Relaxed structures from a DFT study of B2H6 adsorbed on Si0.5Ge0.5(100), with OH on each dimer's Si and H on its Ge, on alternate sides of the row

They can include metastable forms and reference structures, such as a clean host or a free molecule. Learned potentials proposed many of the starting structures, and made any amorphous part.

A slab (B2Ge28H30O4Si28), relaxed in r2SCAN+rVV10 with the first 32 atoms held:
92
Lattice="11.0667 0 0 0 11.0667 0 0 0 32" pbc="T T F"
H 3.598 0.842 5.015
H 9.121 0.841 5.006
H 4.704 1.916 5.021
H 10.257 1.954 5.036
H 0.807 3.582 5.037
H 6.372 3.599 5.017
H 1.93 4.685 5.029
H 7.483 4.721 5.046
H 9.133 6.326 5.044
H 3.584 6.371 5
H 4.724 7.489 5.036
H 10.237 7.505 5.044
H 0.831 9.102 5.049
H 6.342 9.119 5.042
H 1.928 10.234 5.017
H 7.467 10.225 5.018
Ge 2.767 0 5.959
Ge 8.3 0 5.959
Si 0 2.767 5.959
Ge 5.533 2.767 5.959
Ge 2.767 5.533 5.959
Si 8.3 5.533 5.959
Si 0 8.3 5.959
Si 5.533 8.3 5.959
Si 1.383 1.383 7.343
Ge 6.917 1.383 7.343
Si 4.15 4.15 7.343
Ge 9.683 4.15 7.343
Si 1.383 6.917 7.343
Si 6.917 6.917 7.343
Ge 4.15 9.683 7.343
Ge 9.683 9.683 7.343
Si 2.723 2.809 8.675
Si 0.048 5.516 8.703
Ge 5.536 5.529 8.721
Ge 2.755 8.274 8.742
Si 8.258 8.304 8.688
Si 5.547 11.051 8.715
Ge 0.002 0.04 8.761
Ge 8.333 2.739 8.786
Ge 4.116 1.39 9.988
Ge 9.664 6.904 9.991
Si 1.367 4.133 10.132
Si 6.934 4.158 10.063
Si 1.397 9.693 10.061
Si 9.72 1.397 10.223
Ge 4.16 6.91 10.219
Ge 6.905 9.668 10.164
Ge 5.53 2.781 11.378
Si 8.281 5.54 11.36
Ge 11.055 8.32 11.38
Si 2.77 11.054 11.356
Si 0.038 2.768 11.57
Ge 2.725 5.49 11.622
Si 5.536 8.299 11.626
Ge 8.342 11.061 11.624
Si 1.454 1.29 12.812
Si 6.983 6.843 12.837
Si 4.082 9.756 12.828
Ge 6.834 1.427 12.928
Ge 9.643 4.237 12.853
Si 9.767 9.616 12.914
Ge 4.224 4.091 12.971
Ge 1.283 6.972 12.953
Si 5.012 0.419 14.106
Ge 3.274 2.156 14.128
Si 6.086 5.076 14.136
Ge 8.777 7.8 14.121
Ge 2.257 8.885 14.117
Si 0.489 10.605 14.077
Ge 7.784 3.313 14.15
Si 10.492 6.064 14.161
H 2.846 2.46 15.58
H 8.184 2.973 15.598
H 2.663 5.442 15.575
H 8.35 8.161 15.55
H 2.665 8.562 15.566
O 5.377 10.921 15.623
O 0.009 11.046 15.604
O 5.811 5.463 15.726
O 10.733 5.704 15.759
H 5.412 6.319 15.911
H 0.186 4.919 15.959
H 0.666 0.42 16.149
H 5.952 0.402 16.164
B 2.511 5.251 16.741
H 1.797 4.384 17.14
H 3.687 5.119 17.311
H 2.171 6.378 17.323
H 4.063 7.113 17.501
B 3.348 6.247 17.897
H 3.195 6.054 19.058

A slab (B2Ge28H30O4Si28), relaxed in r2SCAN+rVV10 with the first 32 atoms held:
92
Lattice="11.0667 0 0 0 11.0667 0 0 0 32" pbc="T T F"
H 3.598 0.842 5.015
H 9.121 0.841 5.006
H 4.704 1.916 5.021
H 10.257 1.954 5.036
H 0.807 3.582 5.037
H 6.372 3.599 5.017
H 1.93 4.685 5.029
H 7.483 4.721 5.046
H 9.133 6.326 5.044
H 3.584 6.371 5
H 4.724 7.489 5.036
H 10.237 7.505 5.044
H 0.831 9.102 5.049
H 6.342 9.119 5.042
H 1.928 10.234 5.017
H 7.467 10.225 5.018
Ge 2.767 0 5.959
Ge 8.3 0 5.959
Si 0 2.767 5.959
Ge 5.533 2.767 5.959
Ge 2.767 5.533 5.959
Si 8.3 5.533 5.959
Si 0 8.3 5.959
Si 5.533 8.3 5.959
Si 1.383 1.383 7.343
Ge 6.917 1.383 7.343
Si 4.15 4.15 7.343
Ge 9.683 4.15 7.343
Si 1.383 6.917 7.343
Si 6.917 6.917 7.343
Ge 4.15 9.683 7.343
Ge 9.683 9.683 7.343
Si 2.723 2.81 8.675
Si 0.049 5.517 8.703
Ge 5.535 5.53 8.721
Ge 2.754 8.275 8.742
Si 8.258 8.305 8.688
Si 5.546 11.053 8.715
Ge 0.002 0.04 8.761
Ge 8.333 2.738 8.786
Ge 4.116 1.391 9.99
Ge 9.666 6.906 9.989
Si 1.369 4.135 10.133
Si 6.934 4.158 10.062
Si 1.397 9.694 10.063
Si 9.72 1.397 10.222
Ge 4.159 6.912 10.219
Ge 6.904 9.67 10.162
Ge 5.53 2.783 11.381
Si 8.287 5.537 11.354
Ge 11.055 8.319 11.383
Si 2.771 11.055 11.359
Si 0.041 2.767 11.568
Ge 2.724 5.494 11.626
Si 5.535 8.304 11.624
Ge 8.34 11.062 11.623
Si 1.453 1.291 12.813
Ge 9.647 4.235 12.849
Si 6.984 6.842 12.822
Si 4.082 9.758 12.832
Ge 6.835 1.429 12.929
Si 9.766 9.619 12.913
Ge 4.218 4.087 12.973
Ge 1.285 6.976 12.96
Si 5.013 0.421 14.109
Ge 3.271 2.155 14.135
Ge 7.782 3.323 14.142
Si 6.072 5.088 14.119
Ge 8.776 7.795 14.109
Ge 2.257 8.889 14.124
Si 0.489 10.606 14.078
Si 10.492 6.061 14.159
H 8.341 8.147 15.543
H 2.84 2.469 15.583
H 8.182 2.984 15.591
H 2.618 5.613 15.594
H 2.663 8.571 15.572
O 5.382 10.927 15.627
O 0.003 11.047 15.604
O 5.673 5.537 15.668
O 10.705 5.703 15.761
H 0.254 4.996 15.979
H 6.162 6.277 16.037
H 0.656 0.427 16.149
H 5.947 0.417 16.169
B 2.508 5.388 16.758
H 1.844 4.477 17.151
H 3.71 5.319 17.271
H 2.128 6.487 17.366
H 3.978 7.296 17.599
B 3.307 6.377 17.945
H 3.16 6.101 19.09

A slab (B2Ge28H30O4Si28), relaxed in r2SCAN+rVV10 with the first 32 atoms held:
92
Lattice="11.0667 0 0 0 11.0667 0 0 0 32" pbc="T T F"
H 3.598 0.842 5.015
H 9.121 0.841 5.006
H 4.704 1.916 5.021
H 10.257 1.954 5.036
H 0.807 3.582 5.037
H 6.372 3.599 5.017
H 1.93 4.685 5.029
H 7.483 4.721 5.046
H 9.133 6.326 5.044
H 3.584 6.371 5
H 4.724 7.489 5.036
H 10.237 7.505 5.044
H 0.831 9.102 5.049
H 6.342 9.119 5.042
H 1.928 10.234 5.017
H 7.467 10.225 5.018
Ge 2.767 0 5.959
Ge 8.3 0 5.959
Si 0 2.767 5.959
Ge 5.533 2.767 5.959
Ge 2.767 5.533 5.959
Si 8.3 5.533 5.959
Si 0 8.3 5.959
Si 5.533 8.3 5.959
Si 1.383 1.383 7.343
Ge 6.917 1.383 7.343
Si 4.15 4.15 7.343
Ge 9.683 4.15 7.343
Si 1.383 6.917 7.343
Si 6.917 6.917 7.343
Ge 4.15 9.683 7.343
Ge 9.683 9.683 7.343
Si 2.724 2.808 8.675
Si 0.048 5.517 8.702
Ge 5.537 5.528 8.722
Ge 2.756 8.273 8.741
Si 8.257 8.306 8.688
Si 5.547 11.052 8.715
Ge 0.001 0.041 8.761
Ge 8.332 2.738 8.787
Ge 4.119 1.391 9.992
Ge 9.665 6.906 9.989
Si 1.365 4.131 10.13
Si 6.934 4.157 10.066
Si 1.399 9.694 10.057
Si 9.716 1.395 10.224
Ge 4.164 6.913 10.218
Ge 6.905 9.672 10.166
Ge 5.536 2.776 11.388
Si 8.284 5.541 11.356
Ge 11.055 8.324 11.376
Si 2.774 11.049 11.354
Si 0.034 2.765 11.566
Ge 2.728 5.489 11.613
Si 5.537 8.306 11.628
Ge 8.339 11.063 11.634
Si 1.449 1.285 12.8
Ge 9.639 4.234 12.849
Si 6.989 6.848 12.828
Si 4.088 9.764 12.836
Ge 1.302 6.986 12.937
Si 9.771 9.614 12.918
Ge 6.833 1.426 12.954
Ge 4.22 4.092 12.969
Si 4.983 0.452 14.129
Ge 3.246 2.168 14.126
Si 6.063 5.114 14.129
Si 10.537 6.049 14.131
Ge 8.794 7.78 14.114
Ge 2.264 8.889 14.126
Si 0.492 10.607 14.08
Ge 7.769 3.335 14.155
H 8.366 8.145 15.546
H 2.798 2.465 15.569
H 8.191 3.011 15.603
O 5.747 5.722 15.634
H 2.667 8.543 15.57
O 0.012 11.065 15.601
O 5.265 0.082 15.721
O 11.002 5.633 15.673
H 5.856 10.414 15.906
H 0.632 0.536 16.102
H 5.218 5.187 16.237
H 10.32 5.261 16.241
H 2.123 5.095 16.921
H 3.902 4.115 17.06
H 1.146 3.359 17.405
B 3.181 4.859 17.655
B 1.517 4.394 17.86
H 3.58 5.885 18.102
H 0.789 5.108 18.469
H 2.595 4.175 18.599

A slab (B2Ge28H30O4Si28), relaxed in r2SCAN+rVV10 with the first 32 atoms held:
92
Lattice="11.0667 0 0 0 11.0667 0 0 0 32" pbc="T T F"
H 3.598 0.842 5.015
H 9.121 0.841 5.006
H 4.704 1.916 5.021
H 10.257 1.954 5.036
H 0.807 3.582 5.037
H 6.372 3.599 5.017
H 1.93 4.685 5.029
H 7.483 4.721 5.046
H 9.133 6.326 5.044
H 3.584 6.371 5
H 4.724 7.489 5.036
H 10.237 7.505 5.044
H 0.831 9.102 5.049
H 6.342 9.119 5.042
H 1.928 10.234 5.017
H 7.467 10.225 5.018
Ge 2.767 0 5.959
Ge 8.3 0 5.959
Si 0 2.767 5.959
Ge 5.533 2.767 5.959
Ge 2.767 5.533 5.959
Si 8.3 5.533 5.959
Si 0 8.3 5.959
Si 5.533 8.3 5.959
Si 1.383 1.383 7.343
Ge 6.917 1.383 7.343
Si 4.15 4.15 7.343
Ge 9.683 4.15 7.343
Si 1.383 6.917 7.343
Si 6.917 6.917 7.343
Ge 4.15 9.683 7.343
Ge 9.683 9.683 7.343
Si 2.723 2.811 8.674
Si 0.048 5.518 8.703
Ge 5.536 5.53 8.722
Ge 2.755 8.274 8.742
Si 8.257 8.304 8.688
Si 5.546 11.051 8.714
Ge 0.002 0.039 8.761
Ge 8.333 2.738 8.786
Ge 4.115 1.39 9.986
Ge 9.663 6.905 9.992
Si 1.369 4.137 10.131
Si 6.935 4.159 10.063
Si 1.397 9.693 10.062
Si 9.72 1.395 10.222
Ge 4.162 6.913 10.22
Ge 6.902 9.667 10.163
Ge 5.531 2.779 11.376
Si 8.283 5.538 11.361
Ge 11.055 8.319 11.383
Si 2.771 11.054 11.355
Si 0.04 2.769 11.562
Ge 2.725 5.497 11.624
Si 5.536 8.302 11.632
Ge 8.339 11.058 11.622
Si 1.451 1.294 12.805
Ge 9.651 4.234 12.847
Si 6.983 6.839 12.84
Si 4.08 9.761 12.833
Ge 6.836 1.426 12.925
Si 9.764 9.616 12.915
Ge 4.218 4.084 12.965
Ge 1.29 6.982 12.959
Si 5.012 0.425 14.108
Ge 3.267 2.157 14.128
Ge 7.789 3.316 14.138
Si 6.071 5.07 14.122
Ge 8.786 7.788 14.12
Ge 2.25 8.904 14.122
Si 0.483 10.616 14.072
Si 10.507 6.054 14.16
H 2.83 2.473 15.573
H 8.184 2.975 15.587
H 2.754 5.901 15.613
H 8.356 8.144 15.554
H 2.645 8.605 15.576
O 5.382 10.936 15.627
O 11.063 11.061 15.596
O 5.652 5.47 15.68
O 10.75 5.68 15.754
H 0.312 4.979 15.956
H 0.645 0.454 16.136
H 6.132 6.196 16.088
H 5.957 0.422 16.162
B 3.014 5.953 16.773
H 3.439 4.773 17.187
H 3.701 6.805 17.231
H 1.584 3.931 17.319
H 1.885 5.943 17.474
B 2.292 4.753 17.816
H 2.501 4.745 18.986
